Relaxed surfaces of GaAl2Sb3 (Pmn21)

Miller indices refer to the conventional cell with roughly a = 4.3 Å, b = 13.0 Å, c = 6.1 Å. A slab's termination, or an adsorbate's site, needn't be the most stable one. Unless it was free, the lattice is the bulk crystal's, which may come from another functional.

A (100) slab (12 Al, 6 Ga and 18 Sb atoms), relaxed in r2SCAN+rVV10:
36
Lattice="6.1407 0 0 0 13.0281 0 0 0 25.1355" pbc="T T F"
Sb 4.688 7.603 6.847
Sb 4.679 3.234 6.856
Sb 4.718 11.959 6.885
Ga 3.416 1.075 7.67
Al 3.436 5.424 7.666
Al 3.433 9.781 7.664
Al 5.996 3.245 9.191
Al 5.994 7.607 9.185
Ga 6.012 11.954 9.223
Sb 1.398 5.428 9.339
Sb 1.402 9.781 9.345
Sb 1.416 1.08 9.366
Sb 4.506 3.248 11.428
Sb 4.509 7.599 11.426
Sb 4.522 11.948 11.441
Ga 2.978 1.077 11.531
Al 2.956 5.424 11.523
Al 2.962 9.778 11.527
Al 6.033 3.25 13.608
Al 6.026 7.604 13.612
Ga 6.049 11.951 13.604
Sb 1.452 1.08 13.694
Sb 1.439 5.429 13.709
Sb 1.436 9.78 13.707
Sb 4.472 3.247 15.791
Sb 4.468 7.6 15.797
Sb 4.486 11.948 15.77
Ga 2.942 1.074 15.912
Al 2.925 9.783 15.944
Al 2.923 5.421 15.95
Al 0.362 3.247 17.472
Al 0.365 7.604 17.469
Ga 0.346 11.953 17.465
Sb 1.647 1.069 18.251
Sb 1.618 5.425 18.289
Sb 1.608 9.794 18.28

A (132) slab (20 Al, 10 Ga and 30 Sb atoms), relaxed in r2SCAN+rVV10 with the first 12 atoms held:
60
Lattice="10.6361 0 0 0.0001 15.0431 0 0 0 22.9957" pbc="T T F"
Sb 0.894 0.318 11.513
Ga 3.546 0.325 11.507
Ga 0.001 2.807 11.493
Sb 7.985 2.805 11.502
Sb 4.426 5.316 11.482
Al 7.088 5.315 11.487
Sb 0.88 7.837 11.489
Al 3.542 7.83 11.49
Sb 7.971 10.349 11.492
Al 10.632 10.352 11.498
Sb 4.426 12.869 11.501
Al 7.088 12.865 11.503
Sb 0.774 0.179 6.899
Sb 7.863 2.658 6.929
Sb 4.316 5.143 6.907
Sb 0.775 7.673 6.874
Sb 7.866 10.192 6.881
Sb 4.321 12.702 6.885
Ga 10.377 2.462 7.681
Ga 6.826 4.957 7.668
Al 3.282 7.458 7.668
Al 10.373 9.967 7.668
Al 6.829 12.486 7.674
Al 3.287 14.994 7.682
Al 0.035 6.626 9.231
Al 7.125 9.135 9.234
Al 3.58 11.656 9.243
Ga 7.116 1.614 9.276
Ga 3.566 4.107 9.257
Sb 7.998 6.607 9.33
Sb 4.454 9.127 9.332
Sb 0.909 11.636 9.333
Al 0.037 14.163 9.251
Sb 8 14.15 9.341
Sb 4.458 1.606 9.358
Sb 0.91 4.1 9.35
Sb 4.464 1.6 13.649
Sb 0.902 4.099 13.646
Ga 7.123 1.605 13.74
Al 3.575 4.119 13.743
Al 0.027 6.625 13.741
Sb 7.992 6.611 13.654
Sb 4.447 9.129 13.653
Al 7.12 9.138 13.745
Sb 0.903 11.647 13.66
Al 3.574 11.659 13.749
Sb 8.01 14.147 13.657
Ga 0.031 14.163 13.747
Al 10.373 2.446 15.328
Al 6.824 4.947 15.326
Al 3.272 7.463 15.317
Al 10.362 9.978 15.317
Ga 6.841 12.499 15.319
Ga 3.301 15 15.321
Sb 0.793 0.145 16.093
Sb 7.852 2.64 16.097
Sb 4.311 5.169 16.103
Sb 0.762 7.678 16.099
Sb 7.851 10.203 16.1
Sb 4.341 12.718 16.098

A (011) slab (16 Al, 8 Ga and 24 Sb atoms), relaxed in r2SCAN+rVV10 with the first 16 atoms held:
48
Lattice="8.6844 0 0 0 14.4028 0 0 0 24.0265" pbc="T T F"
Ga 2.171 12.126 10.848
Ga 6.513 12.126 10.848
Al 0 4.9 10.85
Al 4.342 4.9 10.85
Sb 2.171 0.323 11.332
Sb 6.513 0.323 11.332
Sb 0 7.527 11.304
Sb 4.342 7.527 11.304
Ga 0 0.969 12.712
Ga 4.342 0.969 12.712
Al 2.171 8.188 12.695
Al 6.513 8.188 12.695
Sb 2.171 10.814 13.15
Sb 6.513 10.814 13.15
Sb 0 3.58 13.166
Sb 4.342 3.58 13.166
Sb 2.203 8.486 7.317
Sb 4.355 1.201 7.401
Sb 8.67 1.195 7.36
Sb 6.468 8.476 7.357
Al 7.374 6.136 7.945
Al 1.276 6.157 7.91
Ga 0.932 13.276 7.888
Ga 3.435 13.268 7.911
Al 0.008 8.815 8.844
Al 6.53 1.508 8.904
Al 2.153 1.622 8.887
Al 4.319 8.754 8.892
Sb 2.192 4.234 9.494
Sb 6.493 4.17 9.488
Sb 4.355 11.397 9.512
Sb 8.672 11.426 9.513
Al 6.474 4.001 14.625
Al 2.219 4.157 14.644
Al 4.381 11.228 14.621
Al 8.637 11.384 14.639
Sb 6.522 6.664 14.957
Sb 4.332 13.883 14.958
Sb 2.176 6.909 15.111
Sb 8.679 14.121 15.102
Ga 2.285 0.771 15.927
Al 4.479 7.979 15.923
Al 8.562 8.005 15.894
Ga 6.383 0.739 15.954
Sb 2.871 3.028 17.047
Sb 7.985 10.27 17.048
Sb 5.803 3 17.065
Sb 5.054 10.245 17.07
